Relaxed crystal structures

Ti3W2B4C3 (P-6m2), relaxed in r2SCAN:
{"group": "P-6m2", "cell": {"a": 3.036, "c": 14.205}, "sites": [["C", "1a", 0, 0, 0], ["W", "2h", "1/3", "2/3", 0.0993], ["C", "2i", "2/3", "1/3", 0.1848], ["Ti", "2g", 0, 0, 0.2675], ["B", "2h", "1/3", "2/3", 0.3862], ["B", "2i", "2/3", "1/3", 0.3887], ["Ti", "1b", 0, 0, 0.5]]}

Ti3W2B4C3 (P-6m2), relaxed in r2SCAN:
{"group": "P-6m2", "cell": {"a": 2.976, "c": 14.904}, "sites": [["C", "1c", "1/3", "2/3", 0], ["W", "2g", 0, 0, 0.0947], ["C", "2h", "1/3", "2/3", 0.1847], ["Ti", "2g", 0, 0, 0.2804], ["B", "2h", "1/3", "2/3", 0.3922], ["B", "2i", "2/3", "1/3", 0.3888], ["Ti", "1b", 0, 0, 0.5]]}

Ti3W2B4C3 (P-6m2), relaxed in r2SCAN:
{"group": "P-6m2", "cell": {"a": 3.001, "c": 14.441}, "sites": [["C", "1c", "1/3", "2/3", 0], ["W", "2g", 0, 0, 0.0973], ["C", "2h", "1/3", "2/3", 0.1854], ["Ti", "2i", "2/3", "1/3", 0.2723], ["B", "2g", 0, 0, 0.3864], ["B", "2h", "1/3", "2/3", 0.3897], ["Ti", "1f", "2/3", "1/3", 0.5]]}

Hf2Ta2B2C3 (P-3m1), relaxed in r2SCAN:
{"group": "P-3m1", "cell": {"a": 3.173, "c": 11.33}, "sites": [["C", "1a", 0, 0, 0], ["Ta", "2d", "1/3", "2/3", 0.1167], ["C", "2d", "2/3", "1/3", 0.2235], ["Hf", "2c", 0, 0, 0.3444], ["B", "2d", "1/3", "2/3", 0.4968]]}

Ti17W16B32C17 (P-6m2), relaxed in r2SCAN:
{"group": "P-6m2", "cell": {"a": 2.973, "c": 99.392}, "sites": [["C", "1c", "1/3", "2/3", 0], ["W", "2g", 0, 0, 0.0142], ["W", "2g", 0, 0, 0.0425], ["W", "2g", 0, 0, 0.0709], ["W", "2g", 0, 0, 0.0992], ["W", "2g", 0, 0, 0.1276], ["W", "2g", 0, 0, 0.1559], ["W", "2g", 0, 0, 0.1843], ["W", "2g", 0, 0, 0.2127], ["C", "2h", "1/3", "2/3", 0.0283], ["C", "2h", "1/3", "2/3", 0.0567], ["C", "2h", "1/3", "2/3", 0.085], ["C", "2h", "1/3", "2/3", 0.1134], ["C", "2h", "1/3", "2/3", 0.1417], ["C", "2h", "1/3", "2/3", 0.1701], ["C", "2h", "1/3", "2/3", 0.1982], ["C", "2h", "1/3", "2/3", 0.2255], ["Ti", "2i", "2/3", "1/3", 0.2381], ["Ti", "2i", "2/3", "1/3", 0.2713], ["Ti", "2i", "2/3", "1/3", 0.304], ["Ti", "2i", "2/3", "1/3", 0.3367], ["Ti", "2i", "2/3", "1/3", 0.3693], ["Ti", "2i", "2/3", "1/3", 0.402], ["Ti", "2i", "2/3", "1/3", 0.4347], ["Ti", "2i", "2/3", "1/3", 0.4673], ["Ti", "1f", "2/3", "1/3", 0.5], ["B", "2g", 0, 0, 0.2547], ["B", "2h", "1/3", "2/3", 0.2553], ["B", "2g", 0, 0, 0.2876], ["B", "2h", "1/3", "2/3", 0.2877], ["B", "2g", 0, 0, 0.3203], ["B", "2h", "1/3", "2/3", 0.3203], ["B", "2g", 0, 0, 0.353], ["B", "2h", "1/3", "2/3", 0.353], ["B", "2g", 0, 0, 0.3857], ["B", "2h", "1/3", "2/3", 0.3857], ["B", "2g", 0, 0, 0.4183], ["B", "2h", "1/3", "2/3", 0.4183], ["B", "2g", 0, 0, 0.451], ["B", "2h", "1/3", "2/3", 0.451], ["B", "2g", 0, 0, 0.4837], ["B", "2h", "1/3", "2/3", 0.4837]]}

W2Be2C3 (P63/mmc), relaxed in r2SCAN:
{"group": "P6_3/mmc", "cell": {"a": 2.955, "c": 32.405}, "sites": [["C", "2a", 0, 0, 0], ["Be", "4f", "1/3", "2/3", 0.0192], ["Be", "4e", 0, 0, 0.0594], ["C", "4f", "1/3", "2/3", 0.0765], ["W", "4f", "2/3", "1/3", 0.1197], ["C", "4f", "1/3", "2/3", 0.1631], ["W", "4f", "2/3", "1/3", 0.2064], ["C", "2c", "1/3", "2/3", 0.25]]}

W2Be2C3 (P63/mmc), relaxed in r2SCAN:
{"group": "P6_3/mmc", "cell": {"a": 2.95, "c": 65.105}, "sites": [["C", "2a", 0, 0, 0], ["Be", "4f", "1/3", "2/3", 0.0096], ["Be", "4e", 0, 0, 0.0292], ["C", "4f", "1/3", "2/3", 0.0387], ["Be", "4f", "2/3", "1/3", 0.0484], ["Be", "4f", "1/3", "2/3", 0.0683], ["C", "4f", "2/3", "1/3", 0.0768], ["W", "4e", 0, 0, 0.0984], ["C", "4f", "2/3", "1/3", 0.1199], ["W", "4e", 0, 0, 0.1415], ["C", "4f", "2/3", "1/3", 0.1632], ["W", "4e", 0, 0, 0.1849], ["C", "4f", "2/3", "1/3", 0.2066], ["W", "4e", 0, 0, 0.2283], ["C", "2d", "2/3", "1/3", 0.25]]}

W2Be2C3 (R-3m), relaxed in r2SCAN:
{"group": "R-3m", "cell": {"a": 2.959, "c": 72.649}, "sites": [["C", "3a", 0, 0, 0], ["Be", "6c", 0, 0, 0.3248], ["Be", "6c", 0, 0, 0.0265], ["Be", "6c", 0, 0, 0.1576], ["C", "6c", 0, 0, 0.2992], ["C", "6c", 0, 0, 0.2607], ["C", "6c", 0, 0, 0.222], ["C", "6c", 0, 0, 0.1834], ["W", "6c", 0, 0, 0.3867], ["W", "6c", 0, 0, 0.4254], ["W", "6c", 0, 0, 0.464]]}
